Relaxed point defects in Sr2IrBe (R3m)

Each is one defect in a periodic cell, named by the atoms that it adds and removes. Nearby atoms may have rearranged, and its site needn't be the most stable one. Unless it was free, the lattice is the bulk crystal's, which may come from another functional.

One Sr vacancy (Be12Ir12Sr23, net moment 0.1 μB), relaxed in r2SCAN:
47
Lattice="-8.0679 2.329 -8.2606 -2.017 -8.1515 -8.2606 8.0679 4.658 33.0423" pbc="T T T"
Sr -4.038 -4.661 -8.19
Sr -6.055 -1.167 -8.19
Ir -2.016 -5.813 -6.217
Ir -6.043 1.16 -6.217
Be -6.039 -3.486 -6.079
Ir -4.041 -2.333 -6.108
Sr -3.979 -4.725 -4.055
Sr -6.081 -1.084 -4.055
Sr 0.003 0.002 0.019
Sr -2.015 -3.479 0.082
Sr -4.02 -0.006 0.082
Be -4.018 -2.32 2.121
Be 0.008 -2.265 2.129
Ir -2.018 -1.165 2.058
Be -1.957 1.139 2.129
Ir 0.007 -4.631 2.169
Ir -4.006 2.322 2.169
Sr -1.968 -3.401 4.205
Sr -3.93 -0.004 4.205
Sr 0.007 -2.34 8.378
Sr -2.023 1.176 8.378
Sr 2.031 1.172 8.385
Ir 2.019 -3.497 10.422
Be -2.016 -1.164 10.425
Be 2.038 -1.168 10.437
Ir 0.008 0.005 10.417
Be 0.007 2.349 10.437
Ir -2.019 3.497 10.422
Sr 0.006 -2.341 12.487
Sr -2.025 1.176 12.487
Sr 2.038 1.177 12.493
Sr 2.016 -1.172 16.584
Sr -0.008 2.332 16.584
Sr 4.029 2.326 16.607
Be -0.053 -0.03 18.638
Ir 4.029 -2.324 18.68
Be 4.01 -0.001 18.689
Ir 1.99 1.149 18.675
Be 2.004 3.473 18.689
Ir 0.001 4.651 18.68
Sr 1.913 -1.172 20.721
Sr -0.058 2.243 20.721
Sr 4.035 2.33 20.739
Sr 6.048 3.492 24.875
Be 6.047 1.147 26.895
Be 4.017 4.664 26.895
Sr 6.033 3.483 28.992

One Ir vacancy (Be12Ir11Sr24, net moment 0.4 μB), relaxed in r2SCAN:
47
Lattice="-8.0679 2.329 -8.2606 -2.017 -8.1515 -8.2606 8.0679 4.658 33.0423" pbc="T T T"
Sr -4.027 -4.663 -8.202
Sr -6.052 -1.156 -8.202
Ir -2.008 -5.823 -6.116
Be -6.044 -3.49 -6.113
Ir -4.049 -2.338 -6.117
Ir -6.047 1.172 -6.116
Sr -4.024 -4.658 -4.027
Sr -6.046 -1.156 -4.027
Sr -2.012 -3.441 0.023
Sr -3.986 -0.022 0.023
Sr 0.014 0.008 0.063
Ir 0.007 -4.608 2.148
Ir -3.987 2.311 2.148
Be -4.003 -2.311 2.152
Be 0.002 -2.283 2.152
Ir -2.009 -1.16 2.154
Be -1.976 1.143 2.152
Sr 0.02 0.012 4.246
Sr -2.004 -3.442 4.286
Sr -3.983 -0.014 4.286
Sr -0.003 -2.353 8.392
Sr -2.04 1.174 8.392
Sr 2.046 1.182 8.384
Ir 2.048 -3.532 10.407
Be 2.326 -1.35 10.409
Be -2.319 -1.339 10.413
Be -0.006 2.689 10.409
Ir -2.035 3.539 10.407
Sr -0.004 -2.362 12.433
Sr -2.048 1.178 12.433
Sr 2.041 1.178 12.428
Sr 1.994 -1.164 16.56
Sr -0.011 2.309 16.56
Sr 4.022 2.322 16.556
Ir 3.988 -2.342 18.662
Be 0.008 0.005 18.663
Be 4.017 0 18.66
Ir 2.024 1.168 18.653
Be 2.009 3.478 18.66
Ir -0.034 4.624 18.662
Sr 2.004 -1.157 20.749
Sr 0 2.314 20.749
Sr 4.018 2.32 20.764
Sr 6.001 3.465 24.808
Be 6.023 1.15 26.926
Be 4.007 4.641 26.926
Sr 6.004 3.466 29.052

One Be vacancy (Be11Ir12Sr24), relaxed in r2SCAN:
47
Lattice="-8.0679 2.329 -8.2606 -2.017 -8.1515 -8.2606 8.0679 4.658 33.0423" pbc="T T T"
Sr -10.01 -5.779 -16.317
Sr -4.058 -4.653 -8.195
Sr -6.059 -1.188 -8.195
Ir -2.221 -5.715 -6.122
Be -6.077 -3.509 -6.123
Ir -4.05 -2.338 -6.122
Ir -6.059 0.934 -6.122
Sr -4.056 -4.649 -4.052
Sr -6.054 -1.188 -4.052
Sr -6.016 -3.474 0.088
Sr -2.003 -3.488 0.059
Sr -4.022 0.009 0.059
Ir -0.022 -4.718 2.141
Be -0.026 -2.415 2.141
Be -4.006 -2.313 2.146
Ir -2.013 -1.162 2.141
Be -2.104 1.185 2.141
Ir -4.097 2.34 2.141
Sr 0.071 0.041 4.081
Sr -2 -3.485 4.229
Sr -4.018 0.01 4.229
Sr -0.009 -2.338 8.334
Sr 1.992 1.15 8.304
Sr -2.029 1.161 8.334
Ir 2.056 -3.445 10.409
Be -2.016 -1.164 10.418
Be 1.995 -1.149 10.409
Ir -0.013 -0.008 10.41
Be 0.002 2.302 10.409
Ir -1.955 3.503 10.409
Sr -0.004 -2.337 12.5
Sr -2.025 1.165 12.5
Sr 1.998 1.153 12.508
Sr 1.949 -1.116 16.733
Sr 0.008 2.246 16.733
Ir 4.044 -2.326 18.674
Be 4.126 0.02 18.675
Ir 2.235 1.29 18.668
Be 2.08 3.563 18.675
Ir 0.007 4.665 18.674
Sr 1.943 -1.116 20.6
Sr 0.005 2.241 20.6
Sr 4.069 2.349 20.73
Sr 6.054 3.495 24.86
Be 6.011 1.211 26.927
Be 4.054 4.6 26.927
Sr 6.055 3.496 29.008
